Relaxed structures from a DFT study of these cases:
- tris(acetylacetonato)ruthenium adsorbed on a full inhibitor layer of acetic acid (bound by AcOH + OH* → C2H3O2* + H2O; 3.4 per nm²) on amorphous SiO2 with 4.1 OH per nm²
- the reaction [C2H3O2]* + Ru(acac)3 → acac* + [C2H3O2]Ru(acac)2 (Ru(acac)3 = tris(acetylacetonato)ruthenium) at a full inhibitor layer of acetic acid (bound by AcOH + OH* → C2H3O2* + H2O; 3.4 per nm²) on amorphous SiO2 with 4.1 OH per nm²
- the reaction O-H* + Ru(acac)3 → O-Ru(acac)2* + Hacac (Ru(acac)3 = tris(acetylacetonato)ruthenium) at a full inhibitor layer of acetic acid (bound by AcOH + OH* → C2H3O2* + H2O; 3.4 per nm²) on amorphous SiO2 with 4.1 OH per nm²
- tris(acetylacetonato)ruthenium adsorbed on a full inhibitor layer of acetic acid (bound by AcOH + OH* → C2H3O2* + H2O; 3.4 per nm²), less one molecule per cell, on amorphous SiO2 with 4.1 OH per nm²
- the reaction O-H* + Ru(acac)3 → O-Ru(acac)2* + Hacac (Ru(acac)3 = tris(acetylacetonato)ruthenium) at a full inhibitor layer of acetic acid (bound by AcOH + OH* → C2H3O2* + H2O; 3.4 per nm²), less one molecule per cell, on amorphous SiO2 with 4.1 OH per nm²
- the reaction [C2H3O2]* + Ru(acac)3 → acac* + [C2H3O2]Ru(acac)2 (Ru(acac)3 = tris(acetylacetonato)ruthenium) at a full inhibitor layer of acetic acid (bound by AcOH + OH* → C2H3O2* + H2O; 3.4 per nm²), less one molecule per cell, on amorphous SiO2 with 4.1 OH per nm²

They can include metastable forms and reference structures, such as a clean host or a free molecule. Learned potentials proposed many of the starting structures, and made any amorphous part.

A slab (C20H35O69RuSi29, net moment 1 μB), relaxed in r2SCAN+rVV10 with the first 34 atoms held:
154
Lattice="12.0481 0 0 -0.1842 12.0409 0 0 0 30" pbc="T T F"
H 6.495 8.504 6
H 1.397 2.37 6.221
H 5.891 4.253 6.189
H 11.44 11.547 6.236
O 0.269 11.591 6.618
O 0.771 2.226 6.933
O 8.161 3.645 7.092
H 10.633 4.226 7.212
Si 6.606 3.958 7.436
Si 6.571 8.685 7.449
Si 0.771 0.764 7.654
O 7.192 10.182 7.744
H 2.94 4.14 7.884
Si 9.444 3.98 8.027
O 5.941 2.668 8.148
O 7.549 7.546 8.092
O 5.076 8.57 8.086
O 2.237 0.405 8.21
O 6.488 5.182 8.481
O 9.145 0.083 8.704
O 11.695 0.874 8.784
O 9.067 5.368 8.81
O 3.884 10.753 8.875
O 9.703 2.679 8.951
Si 7.654 6.183 8.968
Si 7.948 10.878 9.001
Si 3.326 0.06 9.346
Si 10.2 1.178 9.301
Si 4.285 9.267 9.312
O 8.806 9.659 9.647
O 2.968 8.441 9.835
O 6.863 11.426 10.101
O 5.329 9.28 10.562
O 2.308 11.819 10.685
Si 3.036 4.304 9.323
O 3.115 5.901 9.402
O 4.473 1.155 9.655
Si 5.359 2.503 9.65
O 4.382 3.727 10.003
O 1.812 3.653 10.166
O 7.323 6.42 10.536
Si 2.89 7.004 10.527
O 6.553 2.606 10.74
O 10.329 1.096 10.913
O 1.419 6.724 11.148
Si 9.18 9.463 11.228
O 11.741 3.262 11.545
O 4.137 7.023 11.572
O 10.645 10.023 11.556
O 9.044 3.191 11.695
Si 1.307 3.327 11.672
O 8.99 7.947 11.734
Si 7.096 11.479 11.708
Si 10.444 2.382 11.905
Si 7.612 2.465 11.944
Si 4.97 8.398 11.918
Si 7.662 7.043 11.989
Si 1.967 0.285 12.13
O 7.89 0.877 12.117
O 8.163 10.359 12.092
O 1.967 1.932 12.212
O 0.261 11.856 12.321
O 6.399 7.947 12.515
Si 1.14 6.156 12.634
O 1.664 4.598 12.66
O 5.832 11.207 12.678
O 3.973 9.225 12.88
Si 11.323 10.708 12.858
O 7.927 5.932 13.131
O 11.651 6.242 13.14
O 2.704 11.575 13.227
O 10.634 1.945 13.449
O 7.091 2.96 13.391
O 0.106 9.478 13.512
O 1.887 7.262 13.577
H 4.827 3.033 13.828
O 10.22 11.414 13.862
Si 3.33 10.263 13.952
Si 1.102 8.498 14.332
Si 5.871 11.338 14.315
H 5.585 5.567 14.355
Si 10.095 0.852 14.502
O 6.119 0.854 14.623
H 4.231 6.706 14.588
C 4.253 2.992 14.748
H 3.516 3.791 14.745
Si 8.344 6.096 14.717
Si 11.229 6.528 14.702
O 9.716 6.991 14.699
H 3.719 2.04 14.786
Si 7.165 2.066 14.751
O 2.265 9.462 14.883
O 7.184 10.499 14.855
O 4.505 10.764 14.917
O 8.611 1.343 14.959
C 5.09 6.23 15.063
O 0.886 0.335 15.266
H 1.327 3.086 15.347
O 11.648 5.098 15.383
O 7.303 7.182 15.397
O 0.131 7.685 15.356
O 8.592 4.762 15.529
C 5.988 7.292 15.63
H 9.258 9.522 15.781
O 6.43 2.947 15.933
H 4.713 5.648 15.907
O 10.874 0.893 15.961
C 5.077 3.123 16.006
C 0.105 0.516 16.17
C 7.412 10.533 16.2
C 1.185 3.623 16.288
C 11.865 4.202 16.313
H 1.923 4.427 16.313
O 5.571 8.213 16.284
C 8.611 9.761 16.622
O 6.7 11.167 16.936
H 1.351 2.954 17.126
O 4.572 3.412 17.059
O 11.013 3.836 17.115
H 8.269 8.824 17.065
H 11.031 8.925 17.19
O 10.221 6.548 17.412
H 9.135 10.337 17.384
Ru 9.193 4.79 17.524
C 0.407 0.357 17.624
H 1.479 0.276 17.778
O 8.442 2.994 17.857
H 11.785 11.484 17.975
O 7.562 5.756 18.051
H 12.024 1.185 18.187
H 0.319 8.321 18.157
C 11.292 8.524 18.164
H 6.551 0.986 18.283
C 10.549 7.247 18.434
C 7.483 2.846 18.695
C 6.677 5.203 18.798
H 4.61 5.707 18.79
H 5.706 7.107 18.838
H 11.093 9.253 18.949
H 8.092 0.843 19.099
C 7.176 1.431 19.061
C 6.68 3.869 19.203
C 5.543 6.096 19.205
O 9.651 4.641 19.45
H 5.86 3.562 19.839
C 10.342 6.883 19.768
H 6.644 1.367 20.009
C 9.954 5.619 20.211
H 5.436 6.105 20.291
H 10.637 7.601 20.521
C 9.92 5.3 21.675
H 10.589 4.463 21.882
H 8.912 4.975 21.944
H 10.204 6.151 22.29

A slab (C10H22O65Si29), relaxed in r2SCAN+rVV10 with the first 34 atoms held:
126
Lattice="12.0481 0 0 -0.1842 12.0409 0 0 0 27.5" pbc="T T F"
H 6.495 8.504 6
H 1.397 2.37 6.221
H 5.891 4.253 6.189
H 11.44 11.547 6.235
O 0.269 11.591 6.618
O 0.771 2.226 6.933
O 8.161 3.645 7.092
H 10.633 4.226 7.212
Si 6.606 3.958 7.436
Si 6.571 8.685 7.449
Si 0.771 0.764 7.654
O 7.192 10.182 7.743
H 2.94 4.14 7.884
Si 9.444 3.98 8.027
O 5.941 2.668 8.148
O 7.549 7.546 8.092
O 5.076 8.57 8.086
O 2.237 0.405 8.21
O 6.488 5.182 8.481
O 9.145 0.083 8.704
O 11.695 0.874 8.784
O 9.067 5.368 8.81
O 3.884 10.753 8.875
O 9.703 2.679 8.951
Si 7.654 6.183 8.968
Si 7.948 10.878 9
Si 3.326 0.06 9.347
Si 10.2 1.178 9.301
Si 4.285 9.267 9.312
O 8.806 9.659 9.647
O 2.968 8.441 9.835
O 6.863 11.426 10.101
O 5.329 9.28 10.562
O 2.308 11.819 10.685
Si 3.002 4.295 9.329
O 2.998 5.89 9.473
O 4.473 1.163 9.66
Si 5.353 2.52 9.656
O 4.373 3.748 9.989
O 1.794 3.57 10.131
O 7.308 6.456 10.52
Si 2.843 7.024 10.583
O 6.542 2.646 10.762
O 10.338 1.104 10.908
Si 9.199 9.475 11.215
O 1.409 6.786 11.304
O 10.687 9.993 11.486
O 11.746 3.28 11.574
O 4.134 7.038 11.583
Si 1.319 3.308 11.663
O 9.005 7.964 11.738
Si 7.107 11.484 11.711
O 9.049 3.178 11.765
Si 10.464 2.372 11.924
Si 4.971 8.404 11.922
Si 7.602 2.464 11.965
Si 7.666 7.079 11.96
Si 1.999 0.287 12.135
O 7.907 0.882 12.07
O 8.192 10.374 12.091
O 1.972 1.918 12.213
O 0.307 11.815 12.299
O 6.408 7.957 12.522
O 1.76 4.571 12.605
O 5.879 11.263 12.747
Si 1.221 6.101 12.778
Si 11.422 10.612 12.783
O 4.005 9.243 12.904
O 7.969 5.926 13.039
O 2.758 11.593 13.225
O 10.737 1.829 13.42
O 7.053 2.862 13.445
O 11.754 6.07 13.386
O 0.234 9.374 13.359
O 1.959 7.223 13.709
O 10.341 11.251 13.843
Si 3.351 10.283 13.968
H 5.601 4.786 14.101
H 5.128 6.462 14.302
Si 10.229 0.698 14.437
Si 1.153 8.487 14.357
Si 5.888 11.377 14.385
Si 8.544 5.715 14.532
O 9.183 4.239 14.614
O 6.127 0.877 14.808
O 8.698 1.069 14.79
Si 7.332 1.939 14.76
C 5.204 5.504 14.821
Si 11.288 6.513 14.889
O 9.707 6.816 14.859
O 2.278 9.5 14.904
O 7.159 10.478 14.933
O 4.528 10.756 14.958
O 0.972 0.273 15.231
H 4.219 5.195 15.162
O 0.087 7.813 15.394
H 9.397 3.904 15.513
O 1.577 4.912 15.472
O 7.419 5.997 15.68
H 9.433 9.578 15.715
O 10.947 0.759 15.93
O 11.488 5.308 16.011
C 6.127 5.65 15.986
C 0.181 0.373 16.135
O 7.162 2.831 16.123
C 0.62 4.66 16.163
C 7.603 10.539 16.223
H 8.23 8.527 16.425
C 8.665 9.527 16.487
O 7.16 11.328 17.017
O 9.16 3.188 17.073
O 5.82 5.535 17.138
H 1.428 2.983 17.175
C 7.975 2.967 17.196
H 11.677 3.112 17.234
C 0.575 3.65 17.258
H 9.087 9.682 17.475
C 0.463 0.066 17.569
H 1.534 0.008 17.734
H -0.17 11.137 17.799
H -0.004 0.799 18.224
H 0.62 4.176 18.215
H 6.769 1.87 18.53
C 7.244 2.852 18.482
H 6.456 3.606 18.493
H 7.924 2.993 19.316

A slab (C25H43O71RuSi29, net moment 1 μB), relaxed in r2SCAN+rVV10 with the first 34 atoms held:
169
Lattice="12.0481 0 0 -0.1842 12.0409 0 0 0 30" pbc="T T F"
H 6.495 8.504 6
H 1.397 2.37 6.221
H 5.891 4.253 6.189
H 11.44 11.547 6.236
O 0.269 11.591 6.618
O 0.771 2.226 6.933
O 8.161 3.645 7.092
H 10.633 4.226 7.212
Si 6.606 3.958 7.436
Si 6.571 8.685 7.449
Si 0.771 0.764 7.654
O 7.192 10.182 7.744
H 2.94 4.14 7.884
Si 9.444 3.98 8.027
O 5.941 2.668 8.148
O 7.549 7.546 8.092
O 5.076 8.57 8.086
O 2.237 0.405 8.21
O 6.488 5.182 8.481
O 9.145 0.083 8.704
O 11.695 0.874 8.784
O 9.067 5.368 8.81
O 3.884 10.753 8.875
O 9.703 2.679 8.951
Si 7.654 6.183 8.968
Si 7.948 10.878 9.001
Si 3.326 0.06 9.346
Si 10.2 1.178 9.301
Si 4.285 9.267 9.312
O 8.806 9.659 9.647
O 2.968 8.441 9.835
O 6.863 11.426 10.101
O 5.329 9.28 10.562
O 2.308 11.819 10.685
Si 2.984 4.301 9.334
O 2.937 5.891 9.519
O 4.471 1.168 9.662
Si 5.348 2.529 9.66
O 4.364 3.758 9.98
O 1.777 3.56 10.125
O 7.3 6.463 10.515
Si 2.816 7.041 10.62
O 6.533 2.666 10.779
O 10.356 1.105 10.903
Si 9.218 9.483 11.21
O 1.402 6.819 11.401
O 10.718 9.971 11.469
O 11.756 3.29 11.632
O 4.122 7.053 11.602
O 9.069 3.186 11.738
Si 1.334 3.315 11.669
O 9.011 7.973 11.722
Si 7.123 11.495 11.706
Si 10.472 2.365 11.926
Si 7.671 7.092 11.946
Si 4.977 8.409 11.928
Si 7.622 2.48 11.959
Si 2.005 0.293 12.131
O 7.919 0.896 12.051
O 8.212 10.389 12.086
O 1.972 1.918 12.196
O 0.315 11.816 12.316
O 6.415 7.961 12.524
O 1.814 4.579 12.593
O 5.896 11.289 12.749
Si 11.459 10.578 12.773
Si 1.29 6.096 12.876
O 4.035 9.277 12.908
O 8.013 5.94 13.013
O 2.769 11.619 13.228
O 0.305 9.345 13.314
O 10.697 1.77 13.409
O 7.152 2.875 13.469
O 11.916 5.939 13.678
O 2.028 7.236 13.779
O 10.324 11.175 13.803
Si 3.374 10.316 13.966
H 5.927 4.721 14.32
Si 10.224 0.613 14.41
Si 1.213 8.519 14.374
Si 5.882 11.43 14.379
H 0.111 3.737 14.544
Si 8.662 5.816 14.48
O 9.322 4.354 14.592
H 0.858 2.135 14.685
O 9.8 6.96 14.734
O 6.12 0.928 14.803
O 8.697 0.972 14.78
Si 7.381 1.919 14.762
O 3.124 3.094 14.88
O 2.337 9.522 14.919
H 4.889 5.947 15.032
O 7.149 10.539 14.963
O 4.536 10.803 14.967
C 0.772 3.114 15.143
Si 11.34 6.593 15.06
C 2.144 3.714 15.24
C 5.493 5.064 15.258
O 0.64 11.719 15.258
O 0.142 7.925 15.446
H 9.517 3.941 15.464
H 4.83 4.313 15.672
O 2.216 4.968 15.696
O 7.587 6.169 15.657
H 9.512 9.873 15.808
O 10.968 0.679 15.895
C 0.156 0.184 16.126
H 0.311 3.046 16.127
O 7.329 2.743 16.178
C 6.549 5.452 16.221
H 5.551 8.269 16.18
C 7.581 10.654 16.24
H 8.344 8.697 16.345
O 11.384 5.601 16.397
C 8.698 9.714 16.519
O 9.414 3.084 16.918
O 7.088 11.421 17.033
C 8.255 2.821 17.157
C 5.33 8.373 17.246
O 3.971 6.472 17.288
H 8.974 6.769 17.28
H 10.36 7.863 17.303
H 5.147 1.639 17.361
O 6.585 5.258 17.405
C 0.608 0.369 17.534
C 4.018 7.709 17.546
H 5.319 9.43 17.499
H 9.04 9.832 17.543
O 3.581 3.621 17.599
C 10.86 5.829 17.613
H 0.897 1.416 17.667
Ru 2.428 5.233 17.676
H 1.287 11.776 17.716
H 3.62 0.933 17.817
C 9.929 6.976 17.766
H 6.124 7.858 17.792
H 0.038 9.334 17.798
O 1.234 6.84 17.963
C 2.962 8.475 18.065
H 11.852 0.151 18.236
C 4.448 1.541 18.192
O 1.036 3.796 18.228
C 1.661 8.022 18.214
H 3.158 9.519 18.272
C 7.704 2.567 18.512
H 7.413 1.515 18.567
C 3.911 2.886 18.58
H 6.811 3.176 18.653
C 11.079 5.006 18.673
C 0.6 8.983 18.669
C 11.976 3.91 18.807
H 9.747 7.181 18.819
H 4.921 1.022 19.024
H 10.854 2.157 19.23
H 1.03 9.845 19.174
H 8.451 2.797 19.265
H -0.096 8.472 19.334
H 10.418 5.175 19.515
O 2.808 5.416 19.633
C 11.573 2.805 19.74
C 3.799 3.267 19.925
H 0.393 2.219 20.037
C 3.317 4.501 20.368
H 11.074 3.209 20.622
H 4.174 2.581 20.672
C 3.378 4.852 21.828
H 3.929 5.785 21.952
H 2.367 5.025 22.204
H 3.852 4.07 22.418

A slab (C13H26O65Si29), relaxed in r2SCAN+rVV10 with the first 34 atoms held:
133
Lattice="12.0481 0 0 -0.1842 12.0409 0 0 0 30" pbc="T T F"
H 6.495 8.504 6
H 1.397 2.37 6.221
H 5.891 4.253 6.189
H 11.44 11.547 6.235
O 0.269 11.591 6.618
O 0.771 2.226 6.933
O 8.161 3.645 7.092
H 10.633 4.226 7.212
Si 6.606 3.958 7.436
Si 6.571 8.685 7.449
Si 0.771 0.764 7.654
O 7.192 10.182 7.744
H 2.94 4.14 7.884
Si 9.444 3.98 8.027
O 5.941 2.668 8.148
O 7.549 7.546 8.092
O 5.076 8.57 8.086
O 2.237 0.405 8.21
O 6.488 5.182 8.481
O 9.145 0.083 8.704
O 11.695 0.874 8.784
O 9.067 5.368 8.81
O 3.884 10.753 8.875
O 9.703 2.679 8.951
Si 7.654 6.183 8.968
Si 7.948 10.878 9.001
Si 3.326 0.06 9.346
Si 10.2 1.178 9.301
Si 4.285 9.267 9.312
O 8.806 9.659 9.647
O 2.968 8.441 9.835
O 6.863 11.426 10.101
O 5.329 9.28 10.562
O 2.308 11.819 10.685
Si 2.99 4.286 9.331
O 2.944 5.878 9.505
O 4.47 1.167 9.66
Si 5.349 2.524 9.655
O 4.373 3.758 9.983
O 1.796 3.516 10.11
O 7.302 6.456 10.518
Si 2.826 7.032 10.599
O 6.537 2.647 10.764
O 10.337 1.101 10.905
Si 9.2 9.475 11.218
O 1.403 6.836 11.352
O 10.685 9.984 11.512
Si 1.319 3.295 11.649
O 11.744 3.282 11.561
O 4.133 7.038 11.582
O 9.003 7.962 11.732
Si 7.107 11.486 11.711
O 9.048 3.18 11.754
Si 10.464 2.374 11.914
Si 4.971 8.403 11.921
Si 7.603 2.465 11.96
Si 7.664 7.08 11.954
Si 1.997 0.277 12.138
O 7.907 0.883 12.069
O 8.189 10.374 12.092
O 1.958 1.907 12.22
O 0.313 11.787 12.314
O 1.78 4.576 12.548
O 6.409 7.958 12.52
O 5.877 11.269 12.748
Si 1.234 6.088 12.801
Si 11.426 10.594 12.814
O 4.01 9.239 12.91
O 7.968 5.923 13.029
O 2.764 11.588 13.227
O 10.736 1.823 13.402
O 7.063 2.863 13.445
O 11.785 6.02 13.443
O 0.228 9.344 13.388
O 1.969 7.187 13.766
O 10.351 11.248 13.874
H 5.694 4.884 14
Si 3.353 10.279 13.973
H 5.188 6.54 14.262
Si 10.242 0.707 14.439
Si 1.159 8.467 14.387
Si 5.888 11.382 14.385
Si 8.575 5.724 14.509
O 9.218 4.251 14.595
C 5.265 5.561 14.739
O 6.131 0.882 14.815
O 8.704 1.067 14.794
Si 7.342 1.94 14.758
O 9.725 6.837 14.819
Si 11.302 6.492 14.931
O 2.285 9.493 14.911
O 7.158 10.481 14.932
H 4.271 5.227 15.026
O 4.529 10.76 14.961
O 0.983 0.273 15.255
O 1.979 4.541 15.331
O 0.101 7.797 15.435
H 9.442 3.921 15.492
O 7.458 5.99 15.68
H 9.433 9.569 15.686
O 10.972 0.876 15.912
C 6.151 5.685 15.934
O 11.491 5.314 16.036
C 0.239 0.641 16.129
O 7.168 2.843 16.114
H 3.519 2.702 16.2
C 7.612 10.539 16.217
H 8.237 8.526 16.421
C 2.08 4.251 16.516
C 8.677 9.525 16.47
C 3.221 3.388 16.993
O 7.176 11.325 17.018
O 9.144 3.263 17.09
O 5.797 5.587 17.079
C 7.965 3.005 17.195
H 4.07 4.045 17.214
C -0.047 5.296 17.285
H 9.115 9.688 17.45
C 0.619 0.898 17.549
C 1.159 4.75 17.538
H 1.661 0.637 17.708
H 0.451 1.955 17.771
H 2.978 2.838 17.903
H 10.861 6.889 18.09
H 12.018 0.327 18.214
H 10.137 5.296 18.294
C 11.083 5.842 18.319
H 6.769 1.873 18.51
C 7.221 2.867 18.473
H 6.415 3.603 18.481
H 1.463 4.67 18.575
H 7.886 3.019 19.317
H 11.518 5.782 19.314

A molecule (C12H17O6Ru, net moment 1 μB), relaxed in r2SCAN+rVV10:
36
C12H17O6Ru
C -2.722 -0.633 -3.702
C -1.783 -0.127 -2.633
O -2.092 -0.585 -1.439
O -0.858 0.631 -2.867
H -2.675 -1.722 -3.744
H -2.454 -0.211 -4.666
H -3.749 -0.367 -3.449
Ru -1.079 -0.273 0.218
C 0.579 -4.172 0.699
C 0.26 -2.742 1.016
O -0.662 -2.229 0.3
C 0.929 -2.087 2.058
C 0.612 -0.816 2.546
C 1.279 -0.294 3.783
O -0.265 -0.035 2.041
H 0.928 -4.239 -0.333
H 1.333 -4.584 1.365
H -0.332 -4.77 0.767
H 1.68 -2.649 2.593
H 1.745 0.668 3.562
H 2.027 -0.982 4.169
H 0.525 -0.114 4.552
C -1.302 3.947 0.173
C -0.75 2.565 0.015
O -1.59 1.628 0.272
C 0.565 2.378 -0.402
C 1.194 1.16 -0.677
C 2.553 1.146 -1.307
O 0.712 -0.009 -0.49
H -2.105 4.093 -0.552
H -0.544 4.712 0.024
H -1.742 4.053 1.166
H 1.141 3.27 -0.606
H 3.079 2.084 -1.15
H 3.14 0.315 -0.919
H 2.423 0.991 -2.381

A molecule (C12H17O6Ru, net moment 1 μB), relaxed in r2SCAN+rVV10:
36
C12H17O6Ru
C -3.973 -0.883 -2.464
C -2.734 -0.56 -1.704
O -1.599 -0.502 -2.276
O -2.759 -0.359 -0.448
H -3.879 -0.558 -3.498
H -4.837 -0.424 -1.989
H -4.114 -1.966 -2.457
Ru -0.69 -0.123 -0.441
C 0.431 -4.109 0.518
C 0.202 -2.635 0.681
O -0.432 -2.09 -0.284
C 0.646 -1.984 1.838
C 0.399 -0.652 2.185
C 0.805 -0.141 3.536
O -0.199 0.211 1.455
H 0.991 -4.285 -0.402
H 0.969 -4.54 1.359
H -0.531 -4.612 0.406
H 1.157 -2.59 2.572
H 1.403 0.764 3.418
H 1.367 -0.879 4.103
H -0.088 0.138 4.099
C -0.522 4.121 -0.556
C -0.06 2.694 -0.592
O -1.003 1.834 -0.627
C 1.309 2.406 -0.62
C 1.888 1.143 -0.779
C 3.372 1.012 -0.953
O 1.252 0.034 -0.831
H -1.118 4.331 -1.446
H 0.307 4.823 -0.505
H -1.175 4.264 0.307
H 1.984 3.25 -0.601
H 3.883 1.967 -0.858
H 3.764 0.312 -0.213
H 3.584 0.589 -1.936

A slab (C23H41O70RuSi29, net moment 1 μB), relaxed in r2SCAN+rVV10 with the first 34 atoms held:
164
Lattice="12.0481 0 0 -0.1842 12.0409 0 0 0 30" pbc="T T F"
H 6.495 8.504 6
H 1.397 2.37 6.221
H 5.891 4.253 6.189
H 11.44 11.547 6.236
O 0.269 11.591 6.618
O 0.771 2.226 6.933
O 8.161 3.645 7.092
H 10.633 4.226 7.212
Si 6.606 3.958 7.436
Si 6.571 8.685 7.449
Si 0.771 0.764 7.654
O 7.192 10.182 7.744
H 2.94 4.14 7.884
Si 9.444 3.98 8.027
O 5.941 2.668 8.148
O 7.549 7.546 8.092
O 5.076 8.57 8.086
O 2.237 0.405 8.21
O 6.488 5.182 8.481
O 9.145 0.083 8.704
O 11.695 0.874 8.784
O 9.067 5.368 8.81
O 3.884 10.753 8.875
O 9.703 2.679 8.951
Si 7.654 6.183 8.968
Si 7.948 10.878 9.001
Si 3.326 0.06 9.346
Si 10.2 1.178 9.301
Si 4.285 9.267 9.312
O 8.806 9.659 9.647
O 2.968 8.441 9.835
O 6.863 11.426 10.101
O 5.329 9.28 10.562
O 2.308 11.819 10.685
Si 3.003 4.303 9.327
O 3.004 5.898 9.468
O 4.47 1.166 9.663
Si 5.351 2.524 9.656
O 4.37 3.751 9.986
O 1.794 3.59 10.137
O 7.316 6.459 10.524
Si 2.848 7.024 10.586
O 6.539 2.666 10.759
O 10.339 1.108 10.905
Si 9.209 9.483 11.215
O 1.421 6.773 11.318
O 10.695 10.009 11.484
O 11.737 3.3 11.553
O 4.14 7.038 11.585
Si 1.309 3.317 11.662
O 9.009 7.972 11.744
Si 7.112 11.485 11.711
O 9.042 3.181 11.775
Si 10.464 2.378 11.92
Si 4.97 8.411 11.921
Si 7.591 2.474 11.968
Si 7.667 7.09 11.963
Si 2.011 0.289 12.135
O 7.887 0.893 12.051
O 8.21 10.388 12.092
O 1.958 1.919 12.202
O 0.34 11.792 12.365
O 6.409 7.973 12.521
O 1.764 4.559 12.632
Si 1.235 6.097 12.795
Si 11.418 10.598 12.805
O 5.899 11.237 12.759
O 3.988 9.254 12.884
O 7.95 5.945 13.061
O 2.784 11.631 13.244
O 10.778 1.826 13.394
O 7.02 2.862 13.445
O 11.776 6.047 13.416
O 0.2 9.327 13.36
O 1.971 7.22 13.726
O 10.372 11.26 13.87
Si 3.362 10.294 13.967
H 5.535 5.084 14.131
H 5.192 6.774 14.444
Si 1.147 8.483 14.368
Si 5.919 11.344 14.4
Si 10.275 0.721 14.457
Si 8.557 5.725 14.538
H 3.586 1.519 14.568
O 9.179 4.24 14.601
O 8.711 1.081 14.696
Si 7.342 1.92 14.743
O 6.15 0.844 14.82
O 9.725 6.819 14.848
C 5.205 5.783 14.903
Si 11.302 6.501 14.913
O 2.256 9.532 14.873
H 2.64 2.959 15.006
H 4.387 3.058 14.972
O 7.171 10.44 14.971
O 4.556 10.712 14.955
C 3.555 2.394 15.207
H 4.204 5.532 15.248
O 0.104 7.795 15.418
H 9.449 3.891 15.472
O 1.58 5.013 15.68
O 7.47 5.995 15.729
H 9.452 9.394 15.67
O 11.071 0.817 15.853
O 11.442 5.291 16.042
O 7.205 2.803 16.123
C 6.16 5.811 16.052
C 7.783 10.595 16.182
C 0.587 4.695 16.294
H 10.717 1.446 16.493
H 3.403 7.82 16.503
H 8.166 8.526 16.482
C 8.715 9.47 16.471
C 3.578 1.986 16.649
O 3.246 0.777 16.882
H 0.723 2.671 16.906
O 7.582 11.548 16.89
O 9.253 2.904 17.02
C 8.049 2.803 17.176
H 4.22 3.919 17.238
O 5.854 5.742 17.212
C 0.515 3.648 17.352
H 9.211 9.63 17.425
H 1.965 7.885 17.528
C 3.052 7.953 17.53
C 3.903 2.953 17.608
H 11.59 3.63 17.835
C 3.484 9.297 18.047
O 2.612 10.229 17.953
H 1.313 3.817 18.075
H 3.484 7.144 18.118
H 10.459 11.739 18.076
H 6.719 1.828 18.5
C 7.353 2.72 18.481
O 1.111 0.355 18.611
H 6.685 3.581 18.564
H 5.363 8.522 18.629
C 4.774 9.429 18.574
Ru 3.083 0.001 18.741
H 10.712 1.186 19.006
C 3.77 2.83 18.993
C 5.387 10.609 19.015
O 4.872 11.777 18.967
C 10.871 0.105 19.063
H 8.073 2.713 19.294
H 4.516 4.836 19.295
H 7.288 9.641 19.363
H 7.328 11.42 19.374
C 0.076 11.866 19.4
O 3.356 1.801 19.621
C 6.747 10.542 19.646
H 10.001 11.725 19.795
C 4.092 4.012 19.865
H 3.182 4.349 20.369
C 0.377 11.095 20.53
O 2.758 11.209 20.546
H 4.787 3.704 20.648
H 6.615 10.54 20.732
H 11.586 10.722 21.102
C 1.647 10.835 21.054
H 1.395 9.046 22.201
C 1.758 10.067 22.341
H 2.797 10.033 22.661
H 1.149 10.524 23.123
